Relaxed structures: F-43m BeSe(110) on C2/c Ba2ZnO3(001)

5 cells of BeSe(110) on 3 of Ba2ZnO3(001), with [1-12] along [1-10]; the film is strained by +4.9% and +0.0% in the plane and −0.5% along its normal. The learned potential PET-MAD placed the film on the substrate, for up to three pairs of terminations. DFT then relaxed up to 6 Å on each side of the interface, with the rest of the substrate held and the rest of the film rigid, and the same atoms of each slab alone.

The interface (36 Ba, 50 Be, 54 O, 50 Se and 18 Zn atoms), relaxed in r2SCAN+rVV10:
208
Lattice="-2.9014 5.6641 0 -14.507 -5.6641 0 0 0 50.4" pbc="T T F"
O -13.802 -1.309 7.307
O -7.999 -1.309 7.307
O -5.098 4.355 7.307
Ba -11.329 -1.384 7.622
Ba -5.526 -1.385 7.622
Ba -2.625 4.28 7.622
O -11.592 -3.717 8.471
O -8.69 1.947 8.471
O -2.887 1.947 8.471
Zn -14.156 0.021 8.64
Zn -8.353 0.021 8.64
Zn -2.55 0.021 8.64
Ba -14.178 -3.342 8.682
Ba -11.277 2.322 8.682
Ba -5.474 2.322 8.682
O -15.445 -1.092 9.799
O -9.642 -1.092 9.799
O -3.84 -1.092 9.799
O -12.501 -0.049 9.766
O -6.698 -0.049 9.766
O -0.895 -0.049 9.766
Zn -16.705 -0.015 10.884
Zn -10.902 -0.015 10.884
Zn -5.099 -0.015 10.884
Ba -10.921 -3.358 11.069
Ba -8.02 2.306 11.069
Ba -2.217 2.306 11.069
O -13.552 -3.746 11.282
O -10.65 1.919 11.282
O -4.847 1.919 11.282
Ba -13.816 -1.185 11.991
Ba -8.013 -1.185 11.991
Ba -5.111 4.479 11.991
O -11.068 -1.118 12.526
O -5.266 -1.118 12.526
O -2.364 4.546 12.526
O -13.661 1.118 13.388
O -7.858 1.118 13.388
O -2.055 1.118 13.388
Ba -13.807 -4.487 13.9
Ba -10.905 1.177 13.9
Ba -5.103 1.177 13.9
O -14.105 -1.939 14.623
O -8.303 -1.939 14.623
O -5.401 3.725 14.623
Ba -10.902 -2.325 14.871
Ba -8.001 3.339 14.871
Ba -2.198 3.339 14.871
Zn -13.814 -0.023 15.004
Zn -8.011 -0.023 15.004
Zn -2.209 -0.023 15.004
O -12.175 -4.587 16.091
O -12.175 -0.033 16.091
O -6.372 -0.033 16.091
O -0.569 -0.033 16.091
O -9.273 1.077 16.091
O -3.471 1.077 16.091
Zn -16.338 -0.023 17.177
Zn -10.535 -0.023 17.177
Zn -4.733 -0.023 17.177
Ba -13.448 -2.325 17.31
Ba -7.645 -2.325 17.31
Ba -4.743 3.339 17.31
O -16.047 -1.939 17.558
O -10.244 -1.939 17.558
O -7.343 3.725 17.558
Ba -13.444 1.177 18.281
Ba -7.642 1.177 18.281
Ba -1.839 1.177 18.281
O -13.59 -4.546 18.793
O -10.689 1.118 18.793
O -4.886 1.118 18.793
O -13.281 -1.118 19.655
O -7.478 -1.118 19.655
O -4.577 4.546 19.655
Ba -16.332 -1.181 20.187
Ba -4.722 -1.186 20.17
Ba -10.542 -1.149 20.234
O -7.928 1.909 20.808
O -10.705 -3.74 20.876
O -2.075 1.93 20.872
Ba -10.611 2.369 21.023
Ba -13.335 -3.343 21.094
Ba -4.7 2.28 21.104
Zn -13.465 0.001 21.305
Zn -7.631 0.007 21.289
Zn -1.833 0.001 21.281
O -3.102 -1.103 22.368
O -11.862 -0.048 22.423
O -5.996 0.044 22.373
O -0.2 0.06 22.385
O -14.71 -1.107 22.458
O -8.953 -0.917 22.525
O -9.913 2.22 23.439
Ba -7.393 2.34 23.385
Zn -4.351 0.047 23.517
Zn -15.931 0.144 23.499
Zn -10.181 0.283 23.467
Ba -1.38 2.268 23.493
O -12.516 -3.672 23.561
O -3.841 1.886 23.606
Ba -9.94 -3.581 23.731
Ba -4.32 4.184 24.431
Ba -12.964 -1.465 24.547
Ba -7.247 -1.162 24.601
O -4.784 -1.26 24.922
O -16.482 -0.773 25.09
O -11.037 0.15 25.208
Be -4.526 -1.714 26.355
Be -16.018 -0.771 26.521
Be -10.362 0.066 26.509
Se -7.33 1.692 26.504
Se -15.54 -3.013 26.764
Se -9.456 -1.968 26.755
Se -14.068 0.505 26.771
Se -2.793 -0.494 26.985
Be -2.818 1.579 27.315
Be -11.111 -3.155 27.371
Se -6.127 -1.231 28.346
Be -6.443 1.024 28.387
Be -8.091 -2.368 28.517
Se -17.09 -0.143 28.536
Se -10.801 1.013 28.485
Be -14.511 -3.598 28.611
Se -12.596 -2.315 28.616
Be -12.817 -0.031 28.569
Se -4.394 2.241 28.588
Be -4.567 4.486 28.699
Se -9.297 -1.799 30.335
Be -4.998 -1.798 30.256
Be -9.57 0.463 30.314
Se -7.58 1.603 30.284
Se -15.7 -2.944 30.378
Be -11.299 -2.912 30.401
Be -15.959 -0.681 30.351
Se -2.965 -0.653 30.411
Se -13.973 0.493 30.381
Be -3.202 1.594 30.388
Be -14.521 -3.497 32.156
Se -12.51 -2.359 32.156
Be -8.138 -2.365 32.156
Se -6.127 -1.226 32.156
Se -17.152 -0.093 32.156
Be -12.78 -0.099 32.156
Se -10.769 1.039 32.156
Be -6.397 1.034 32.156
Se -4.386 2.172 32.156
Be -4.656 4.432 32.156
Se -15.701 -2.925 33.97
Be -11.33 -2.931 33.971
Se -9.318 -1.792 33.97
Be -4.947 -1.798 33.971
Be -15.972 -0.665 33.971
Se -2.935 -0.66 33.97
Se -13.961 0.473 33.97
Be -9.589 0.467 33.971
Se -7.578 1.606 33.97
Be -3.206 1.6 33.971
Be -14.521 -3.497 35.785
Se -12.51 -2.359 35.784
Be -8.138 -2.365 35.785
Se -6.127 -1.226 35.784
Se -17.152 -0.093 35.784
Be -12.78 -0.099 35.785
Se -10.769 1.039 35.784
Be -6.397 1.034 35.785
Se -4.386 2.172 35.784
Be -4.656 4.432 35.785
Se -15.701 -2.925 37.598
Be -11.33 -2.931 37.599
Se -9.318 -1.792 37.598
Be -4.947 -1.798 37.599
Be -15.972 -0.665 37.599
Se -2.935 -0.66 37.598
Se -13.961 0.473 37.598
Be -9.589 0.467 37.599
Se -7.578 1.606 37.598
Be -3.206 1.6 37.599
Be -14.515 -3.498 39.39
Se -12.502 -2.362 39.407
Be -8.132 -2.366 39.39
Se -6.119 -1.229 39.407
Se -17.145 -0.097 39.407
Be -12.774 -0.1 39.39
Se -10.761 1.036 39.407
Be -6.391 1.033 39.39
Se -4.378 2.169 39.407
Be -4.65 4.431 39.39
Se -15.704 -2.926 41.217
Se -9.321 -1.793 41.217
Se -2.938 -0.66 41.217
Se -13.964 0.472 41.217
Se -7.581 1.605 41.217
Be -11.336 -2.931 41.264
Be -4.953 -1.798 41.264
Be -15.978 -0.665 41.264
Be -9.595 0.468 41.264
Be -3.212 1.601 41.264
Be -14.182 -3.665 42.59
Be -7.799 -2.532 42.59
Be -12.441 -0.267 42.59
Be -6.058 0.866 42.59
Be -4.317 4.265 42.59
Se -12.451 -2.398 43.111
Se -6.068 -1.265 43.111
Se -17.094 -0.133 43.111
Se -10.711 1 43.111
Se -4.328 2.133 43.111

The strained slab of F-43m BeSe(110) alone (50 Be and 50 Se atoms), relaxed in r2SCAN+rVV10:
100
Lattice="-2.9014 5.6641 0 -14.507 -5.6641 0 0 0 30.24" pbc="T T F"
Se -15.638 -2.96 6.886
Se -9.253 -1.827 6.887
Se -2.872 -0.695 6.887
Se -13.898 0.439 6.888
Se -7.514 1.572 6.886
Be -10.985 -3.093 7.409
Be -15.629 -0.827 7.409
Be -9.245 0.305 7.409
Be -2.862 1.438 7.409
Be -7.505 3.704 7.409
Be -14.521 -3.494 8.732
Be -8.137 -2.361 8.733
Be -12.78 -0.096 8.733
Be -6.397 1.037 8.732
Be -4.656 4.436 8.733
Se -12.507 -2.356 8.781
Se -6.124 -1.223 8.782
Se -17.15 -0.09 8.781
Se -10.767 1.043 8.781
Se -4.384 2.176 8.78
Se -15.688 -2.927 10.588
Be -11.318 -2.928 10.607
Se -9.305 -1.792 10.589
Be -4.935 -1.796 10.607
Be -15.961 -0.664 10.607
Se -2.922 -0.659 10.589
Se -13.948 0.473 10.589
Be -9.578 0.47 10.606
Se -7.564 1.606 10.589
Be -3.196 1.603 10.606
Be -14.517 -3.493 12.399
Se -12.506 -2.354 12.398
Be -8.134 -2.36 12.399
Se -6.123 -1.222 12.398
Se -17.148 -0.089 12.398
Be -12.776 -0.094 12.399
Se -10.765 1.044 12.398
Be -6.393 1.038 12.399
Se -4.382 2.177 12.398
Be -4.652 4.437 12.399
Se -15.697 -2.921 14.213
Be -11.325 -2.926 14.214
Se -9.314 -1.788 14.213
Be -4.942 -1.794 14.214
Be -15.968 -0.661 14.214
Se -2.931 -0.655 14.213
Se -13.957 0.478 14.213
Be -9.585 0.472 14.214
Se -7.573 1.611 14.213
Be -3.202 1.605 14.214
Be -14.517 -3.493 16.028
Se -12.506 -2.354 16.027
Be -8.134 -2.36 16.028
Se -6.123 -1.222 16.027
Se -17.148 -0.089 16.027
Be -12.776 -0.094 16.028
Se -10.765 1.044 16.027
Be -6.393 1.038 16.028
Se -4.382 2.177 16.027
Be -4.652 4.437 16.028
Se -15.697 -2.921 17.841
Be -11.325 -2.926 17.842
Se -9.314 -1.788 17.841
Be -4.942 -1.794 17.842
Be -15.968 -0.661 17.842
Se -2.931 -0.655 17.841
Se -13.957 0.478 17.841
Be -9.585 0.472 17.842
Se -7.573 1.611 17.841
Be -3.202 1.605 17.842
Be -14.511 -3.494 19.633
Se -12.498 -2.358 19.649
Be -8.128 -2.361 19.633
Se -6.115 -1.225 19.649
Se -17.14 -0.092 19.649
Be -12.77 -0.096 19.633
Se -10.757 1.041 19.649
Be -6.387 1.037 19.633
Se -4.374 2.174 19.649
Be -4.646 4.436 19.633
Se -15.7 -2.922 21.46
Be -11.332 -2.926 21.507
Se -9.317 -1.789 21.46
Be -4.949 -1.793 21.507
Be -15.974 -0.661 21.507
Se -2.934 -0.656 21.46
Se -13.96 0.477 21.46
Be -9.591 0.472 21.507
Se -7.577 1.61 21.46
Be -3.208 1.605 21.507
Be -14.178 -3.661 22.833
Be -7.794 -2.528 22.833
Be -12.437 -0.262 22.833
Be -6.054 0.871 22.833
Be -4.313 4.269 22.833
Se -12.447 -2.394 23.354
Se -6.064 -1.261 23.354
Se -17.09 -0.128 23.354
Se -10.707 1.005 23.354
Se -4.324 2.138 23.354
